Relaxed structures: Cmcm La3TaO7(110) on P-421m BaS3(101)

1 cell of La3TaO7(110) on 1 of BaS3(101), with [1-10] along [010]; the film is strained by +3.7% and +2.0% in the plane and −2.1% along its normal. The learned potential PET-MAD placed the film on the substrate, for up to three pairs of terminations. DFT then relaxed up to 6 Å on each side of the interface, with the rest of the substrate held and the rest of the film rigid, and the same atoms of each slab alone.

The interface (12 Ba, 18 La, 42 O, 36 S and 6 Ta atoms), relaxed in r2SCAN+rVV10:
114
Lattice="6.8689 0 0 0 8.0323 0 0 0 53.76" pbc="T T F"
S 4.629 2.552 7.021
Ba 3.442 7.825 7.854
S 2.286 4.747 8.288
S 0.056 7.42 8.32
S 5.658 5.816 8.598
S 3.501 3.094 8.666
Ba 6.809 2.901 9.347
S 1.192 7.954 9.981
S 4.672 0.553 10.673
Ba 3.422 5.653 11.199
S 2.189 2.691 11.907
S 6.86 5.264 11.933
S 3.411 1.046 12.249
S 5.638 3.614 12.258
Ba 0 0.601 12.977
S 1.231 5.719 13.534
S 4.665 6.453 14.201
Ba 3.434 3.538 14.758
S 2.204 0.525 15.477
S 0 3.091 15.496
S 5.638 1.456 15.819
S 3.434 6.923 15.799
Ba 0 6.475 16.538
S 1.231 3.561 17.095
S 4.665 4.294 17.762
Ba 3.434 1.38 18.319
S 2.204 6.399 19.038
S 0 0.932 19.057
S 3.434 4.765 19.36
S 5.638 7.33 19.379
Ba 0 4.317 20.099
S 1.231 1.403 20.655
S 4.665 2.136 21.323
Ba 3.434 7.254 21.879
S 2.159 4.203 22.585
S 0.012 6.81 22.554
S 3.415 2.577 22.915
S 5.645 5.172 22.931
Ba 6.799 2.124 23.728
S 1.214 7.288 24.178
S 4.745 8.016 25.069
Ba 3.394 5.076 25.278
S 2.086 2.06 26.106
S 0.072 4.939 26.216
S 3.212 0.337 26.409
S 5.705 3.278 26.661
S 1.533 5.243 27.699
Ba 6.499 0.322 28.098
La 2.922 2.566 28.965
O 4.552 1.132 29.384
La 6.257 4.375 29.531
O 4.024 4.453 29.625
O 0.645 2.352 29.756
O 6.71 6.682 30.098
O 2.666 2.338 31.505
O 0.998 4.603 31.515
La 4.528 0.467 31.585
Ta 0.697 2.443 31.824
O 5.682 2.955 31.776
O 2.486 6.954 31.768
La 3.603 4.695 31.919
Ta 0.601 6.505 31.889
O 0.315 0.572 32.14
O 5.458 6.318 32.383
O 0.906 2.74 33.73
O 4.214 0.634 33.907
O 0.808 6.338 33.853
O 3.954 4.471 34.193
La 1.87 0.51 34.442
La 5.316 2.517 34.875
La 5.32 6.536 34.874
La 1.897 4.526 35.305
O 6.645 0.511 35.505
O 6.452 4.527 35.789
O 2.818 2.288 35.996
O 2.814 6.766 35.999
O 5.131 2.287 37.555
O 3.407 4.527 37.587
O 5.131 6.767 37.56
La 0.171 0.51 37.791
Ta 3.172 2.518 37.93
Ta 3.171 6.534 37.93
La 6.172 4.527 38.069
O 2.937 0.511 38.273
O 1.212 2.749 38.299
O 1.213 6.305 38.304
O 3.529 2.751 39.861
O 3.526 6.303 39.863
O 6.761 0.51 40.073
O 6.57 4.527 40.355
La 4.447 0.51 40.552
La 1.025 2.517 40.985
La 1.029 6.536 40.984
La 4.475 4.526 41.416
O 2.353 0.511 41.615
O 2.095 4.585 41.942
O 5.674 2.38 42.006
O 5.44 6.726 42.044
O 3.685 2.864 43.821
O 6 4.575 43.772
O 0.749 6.882 43.804
La 2.738 0.555 43.919
Ta 5.572 2.613 44
Ta 5.699 6.575 43.962
O 5.294 0.555 44.132
O 0.769 2.103 44.068
La 1.78 4.437 44.288
O 3.74 6.271 44.302
O 5.725 2.576 45.892
O 5.859 6.703 45.976
La 0.107 0.698 46.104
O 2.31 0.148 46.241
O 2.341 4.756 46.425
La 3.607 6.347 46.735

The strained slab of Cmcm La3TaO7(110) alone (18 La, 42 O and 6 Ta atoms), relaxed in r2SCAN+rVV10:
66
Lattice="6.8689 0 0 0 8.0323 0 0 0 30.72" pbc="T T F"
La 2.807 2.267 6.544
O 4.066 0.656 6.84
O 4.106 4.119 7.011
La 6.308 4.631 7.168
O 0.574 2.625 7.297
O 0.613 6.543 7.409
La 4.628 0.373 8.996
O 2.674 2.198 8.966
O 1.112 4.522 9.147
Ta 0.708 2.486 9.322
La 3.664 4.531 9.341
O 5.629 6.102 9.296
Ta 0.817 6.554 9.302
O 5.666 2.826 9.428
O 0.404 0.513 9.522
O 2.707 6.836 9.458
O 0.963 2.667 11.235
O 4.314 0.522 11.347
O 0.746 6.344 11.301
O 4.032 4.456 11.614
La 1.936 0.46 11.873
La 5.383 2.467 12.306
La 5.386 6.486 12.306
La 1.964 4.477 12.737
O 6.711 0.461 12.937
O 6.518 4.477 13.22
O 2.884 2.239 13.427
O 2.88 6.717 13.43
O 5.198 2.238 14.987
O 3.473 4.477 15.018
O 5.197 6.718 14.991
La 0.237 0.461 15.222
Ta 3.238 2.469 15.361
Ta 3.237 6.485 15.361
La 6.239 4.477 15.501
O 3.004 0.462 15.704
O 1.278 2.7 15.731
O 1.279 6.255 15.736
O 3.595 2.702 17.293
O 3.592 6.254 17.295
O 6.827 0.46 17.504
O 6.636 4.477 17.786
La 4.513 0.46 17.983
La 1.091 2.467 18.416
La 1.095 6.486 18.416
La 4.541 4.477 18.847
O 2.419 0.461 19.047
O 5.741 2.331 19.438
O 2.161 4.535 19.373
O 5.506 6.677 19.476
O 6.066 4.525 21.204
O 0.815 6.833 21.235
O 3.751 2.814 21.252
La 2.804 0.505 21.351
Ta 5.638 2.563 21.432
Ta 5.766 6.525 21.393
O 0.836 2.054 21.499
O 5.36 0.505 21.563
La 1.846 4.387 21.72
O 3.806 6.221 21.734
O 5.792 2.526 23.323
O 5.925 6.654 23.408
La 0.174 0.649 23.535
O 2.376 0.099 23.672
O 2.408 4.707 23.857
La 3.673 6.298 24.166

The interface (12 Ba, 18 La, 42 O, 36 S and 6 Ta atoms), relaxed in r2SCAN+rVV10:
114
Lattice="6.8689 0 0 0 8.0323 0 0 0 56" pbc="T T F"
S 4.629 2.552 7.482
Ba 3.442 7.825 8.316
S 2.286 4.747 8.749
S 0.056 7.42 8.782
S 3.501 3.094 9.128
S 5.658 5.816 9.06
Ba 6.809 2.901 9.809
S 1.192 7.954 10.443
S 4.672 0.553 11.135
Ba 3.422 5.653 11.661
S 2.189 2.691 12.369
S 6.86 5.264 12.395
S 3.411 1.046 12.711
S 5.638 3.614 12.72
Ba 0 0.601 13.44
S 1.231 5.719 13.996
S 4.665 6.453 14.663
Ba 3.434 3.538 15.22
S 2.204 0.525 15.939
S 0 3.091 15.958
S 5.638 1.456 16.281
S 3.434 6.923 16.262
Ba 0 6.475 17
S 1.231 3.561 17.557
S 4.665 4.294 18.224
Ba 3.434 1.38 18.78
S 0 0.932 19.519
S 2.204 6.399 19.5
S 3.434 4.765 19.822
S 5.638 7.33 19.841
Ba 0 4.317 20.561
S 1.231 1.403 21.117
S 4.665 2.136 21.785
Ba 3.434 7.254 22.341
S 6.855 6.822 23.033
S 2.183 4.23 23.068
S 3.428 2.594 23.386
S 5.645 5.17 23.424
Ba 0.009 2.138 24.131
S 1.234 7.31 24.63
S 4.688 7.964 25.399
Ba 3.337 5.006 25.877
S 0.169 4.951 26.642
S 3.209 0.189 26.812
S 2.227 2.003 26.81
S 5.768 3.323 26.86
Ba 6.808 8.004 27.841
S 1.311 5.171 28.406
O 5.257 1.36 28.975
La 6.233 3.139 29.809
La 3.265 1.093 29.944
O 0.946 1.479 30.243
O 4.023 3.23 30.681
O 3.617 6.986 30.825
O 6.278 3.406 32.22
O 4.627 1.102 32.284
La 1.428 5.251 32.392
O 6.25 6.817 32.371
La 0.537 1.061 32.59
Ta 4.283 3.171 32.627
Ta 4.357 7.186 32.575
O 2.354 2.933 32.924
O 4.048 5.114 32.918
O 2.276 7.362 33.077
O 4.614 2.916 34.534
O 1.044 5.124 34.555
O 4.529 7.345 34.555
O 0.767 1.175 34.868
La 5.557 5.155 35.147
La 2.135 3.149 35.58
La 2.139 7.162 35.579
La 5.585 1.139 36.011
O 3.463 5.154 36.21
O 3.27 1.139 36.494
O 6.505 3.377 36.701
O 6.501 6.931 36.704
O 0.225 1.138 38.292
O 1.95 3.378 38.261
O 1.949 6.93 38.265
La 3.858 5.155 38.496
Ta 6.859 3.147 38.635
Ta 6.859 7.163 38.635
La 2.991 1.139 38.775
O 4.899 2.916 39.004
O 6.625 5.154 38.978
O 4.901 7.393 39.01
O 0.347 2.914 40.566
O 0.345 7.395 40.568
O 3.579 5.155 40.778
O 3.388 1.139 41.06
La 1.266 5.155 41.257
La 4.712 3.149 41.69
La 4.716 7.162 41.69
La 1.293 1.139 42.121
O 6.04 5.154 42.321
O 5.813 1.098 42.714
O 2.316 3.331 42.709
O 2.193 6.912 42.747
O 4.58 3.34 44.194
O 2.808 1.092 44.325
O 4.497 6.954 44.269
Ta 2.55 7.19 44.647
Ta 2.479 3.149 44.686
La 6.258 5.105 44.651
La 5.427 1.198 44.859
O 0.591 2.791 44.874
O 2.233 5.102 45.03
O 0.599 7.44 45.085
O 3.207 2.915 46.431
O 2.886 7.237 46.566
O 5.832 5.716 46.917
La 3.57 5.054 47.281
La 0.692 7.032 47.563
O 1.822 5.58 48.523

The strained slab of Cmcm La3TaO7(110) alone (18 La, 42 O and 6 Ta atoms), relaxed in r2SCAN+rVV10:
66
Lattice="6.8689 0 0 0 8.0323 0 0 0 33.6" pbc="T T F"
O 5.035 1.561 6.869
La 6.163 3.02 7.852
La 3.286 1.024 8.142
O 1.031 1.672 8.469
O 3.999 3.191 8.844
O 3.608 6.924 9.011
O 6.275 3.39 10.323
O 4.649 1.066 10.399
La 1.432 5.22 10.579
O 6.27 6.789 10.551
La 0.568 1.084 10.75
Ta 4.38 7.159 10.749
Ta 4.311 3.165 10.781
O 2.378 2.925 11.131
O 4.074 5.089 11.097
O 2.293 7.341 11.252
O 4.673 2.876 12.677
O 1.055 5.1 12.729
O 4.545 7.331 12.72
O 0.783 1.167 13.032
La 5.575 5.137 13.315
La 2.152 3.13 13.748
La 2.156 7.143 13.747
La 5.602 1.12 14.178
O 3.48 5.136 14.378
O 3.288 1.12 14.662
O 6.523 3.358 14.868
O 6.519 6.913 14.871
O 1.967 3.359 16.428
O 1.967 6.912 16.433
O 0.243 1.12 16.46
La 3.876 5.136 16.664
Ta 0.008 3.128 16.802
Ta 0.007 7.144 16.802
La 3.008 1.12 16.942
O 6.642 5.135 17.145
O 4.917 2.897 17.172
O 4.918 7.374 17.177
O 0.365 2.896 18.734
O 0.362 7.376 18.736
O 3.597 5.137 18.946
O 3.406 1.12 19.228
La 1.283 5.137 19.425
La 4.73 3.13 19.858
La 4.734 7.143 19.857
La 1.311 1.12 20.288
O 6.058 5.136 20.488
O 5.831 1.079 20.881
O 2.334 3.312 20.877
O 2.21 6.893 20.915
O 4.598 3.321 22.362
O 4.514 6.935 22.437
O 2.826 1.073 22.492
La 6.276 5.087 22.819
Ta 2.568 7.172 22.815
Ta 2.497 3.13 22.853
La 5.444 1.18 23.027
O 0.609 2.772 23.041
O 2.251 5.083 23.197
O 0.616 7.421 23.252
O 3.224 2.896 24.599
O 2.904 7.218 24.734
O 5.85 5.698 25.085
La 3.588 5.035 25.448
La 0.71 7.013 25.731
O 1.84 5.561 26.691

The interface (12 Ba, 18 La, 42 O, 36 S and 6 Ta atoms), relaxed in r2SCAN+rVV10:
114
Lattice="6.8689 0 0 0 8.0323 0 0 0 56" pbc="T T F"
S 4.629 2.552 7.071
Ba 3.442 7.825 7.904
S 2.286 4.747 8.338
S 0.056 7.42 8.37
S 5.658 5.816 8.649
S 3.501 3.094 8.716
Ba 6.809 2.901 9.398
S 1.192 7.954 10.031
S 4.672 0.553 10.723
Ba 3.422 5.653 11.249
S 2.189 2.691 11.958
S 6.86 5.264 11.984
S 3.411 1.046 12.299
S 5.638 3.614 12.308
Ba 0 0.601 13.028
S 1.231 5.719 13.584
S 4.665 6.453 14.252
Ba 3.434 3.538 14.808
S 2.204 0.525 15.528
S 0 3.091 15.547
S 3.434 6.923 15.85
S 5.638 1.456 15.869
Ba 0 6.475 16.588
S 1.231 3.561 17.145
S 4.665 4.294 17.812
Ba 3.434 1.38 18.369
S 0 0.932 19.107
S 2.204 6.399 19.088
S 3.434 4.765 19.41
S 5.638 7.33 19.43
Ba 0 4.317 20.149
S 1.231 1.403 20.706
S 4.665 2.136 21.373
Ba 3.434 7.254 21.929
S 6.84 6.817 22.605
S 2.182 4.229 22.672
S 3.429 2.589 22.975
S 5.633 5.168 23.014
Ba 6.842 2.173 23.733
S 1.216 7.322 24.195
S 4.715 7.974 24.958
Ba 3.335 5.02 25.489
S 3.198 0.223 26.31
S 2.193 2.03 26.271
S 0.19 4.987 26.321
S 5.784 3.371 26.579
Ba 6.809 0.041 27.456
S 1.296 5.211 28.098
O 5.278 1.404 28.589
La 3.161 1.272 29.261
La 6.176 3.11 29.656
O 0.929 1.562 29.857
O 3.953 3.059 30.513
O 3.417 7.685 30.802
O 6.187 3.127 32.065
O 4.583 5.34 32.242
La 1.196 1.181 32.278
O 6.106 7.602 32.329
Ta 4.144 3.304 32.496
La 0.481 5.386 32.527
Ta 4.203 7.209 32.498
O 2.221 3.571 32.744
O 3.955 1.381 32.843
O 2.133 7.068 33.007
O 4.445 3.551 34.412
O 0.848 1.36 34.526
O 4.335 7.149 34.469
O 0.56 5.28 34.705
La 5.363 1.305 35.045
La 1.941 3.312 35.478
La 1.944 7.331 35.478
La 5.39 5.321 35.909
O 3.269 1.306 36.108
O 3.076 5.322 36.392
O 6.311 3.083 36.599
O 6.307 7.561 36.602
O 1.756 3.083 38.159
O 0.031 5.322 38.19
O 1.755 7.562 38.163
La 3.664 1.306 38.394
Ta 6.665 3.313 38.533
Ta 6.664 7.329 38.533
La 2.797 5.322 38.673
O 6.43 1.306 38.876
O 4.705 3.544 38.903
O 4.706 7.1 38.908
O 0.153 3.546 40.464
O 0.15 7.098 40.466
O 3.385 1.305 40.676
O 3.194 5.322 40.958
La 1.071 1.305 41.155
La 4.518 3.312 41.588
La 4.522 7.331 41.588
La 1.099 5.321 42.019
O 5.846 1.306 42.219
O 2.122 3.12 42.603
O 5.615 5.388 42.556
O 2.001 7.578 42.634
O 4.336 3.037 44.097
O 2.53 5.398 44.156
O 4.26 7.636 44.249
La 6.01 1.354 44.443
Ta 2.325 7.3 44.544
Ta 2.259 3.192 44.569
O 0.365 3.599 44.722
O 1.869 1.33 44.847
La 5.287 5.247 44.81
O 0.31 7.151 44.957
O 2.97 3.739 46.29
O 2.559 6.96 46.477
O 5.439 5.91 47.15
La 0.39 7.154 47.454
La 3.305 5.253 47.869
O 1.455 5.952 48.813

The strained slab of Cmcm La3TaO7(110) alone (18 La, 42 O and 6 Ta atoms), relaxed in r2SCAN+rVV10:
66
Lattice="6.8689 0 0 0 8.0323 0 0 0 33.6" pbc="T T F"
O 5.398 2.083 6.484
La 3.519 1.386 7.446
La 6.45 3.273 7.882
O 1.403 2.015 8.182
O 4.292 3.083 8.837
O 3.866 7.902 9.04
O 6.535 3.285 10.354
La 1.588 1.402 10.541
O 4.938 5.498 10.479
O 6.489 7.768 10.6
Ta 4.532 3.449 10.791
La 0.87 5.543 10.823
Ta 4.588 7.375 10.769
O 2.597 3.747 11.064
O 4.326 1.532 11.169
O 2.527 7.234 11.246
O 4.838 3.712 12.703
O 4.732 7.291 12.737
O 1.242 1.525 12.8
O 0.957 5.456 12.992
La 5.759 1.465 13.324
La 2.337 3.472 13.757
La 2.34 7.491 13.756
La 5.787 5.482 14.187
O 3.665 1.466 14.387
O 3.472 5.482 14.671
O 6.707 3.244 14.877
O 6.703 7.722 14.88
O 2.152 3.243 16.437
O 2.151 7.723 16.441
O 0.427 5.482 16.468
La 4.06 1.466 16.672
Ta 0.192 3.474 16.811
Ta 0.191 7.49 16.811
La 3.193 5.482 16.951
O 6.827 1.467 17.154
O 5.101 3.705 17.181
O 5.102 7.261 17.186
O 0.549 3.706 18.743
O 0.546 7.259 18.745
O 3.781 1.466 18.955
O 3.59 5.482 19.237
La 1.468 1.465 19.434
La 4.914 3.472 19.866
La 4.918 7.491 19.866
La 1.495 5.482 20.297
O 6.242 1.466 20.497
O 6.011 5.548 20.835
O 2.518 3.281 20.882
O 2.397 7.738 20.913
O 4.732 3.197 22.376
O 2.926 5.559 22.434
O 4.656 7.796 22.527
La 6.406 1.514 22.721
Ta 2.655 3.353 22.848
Ta 2.721 7.461 22.823
O 0.761 3.759 23
O 2.265 1.49 23.126
La 5.683 5.407 23.088
O 0.706 7.311 23.235
O 3.366 3.9 24.568
O 2.955 7.121 24.756
O 5.835 6.071 25.429
La 0.787 7.314 25.732
La 3.701 5.414 26.147
O 1.852 6.112 27.092
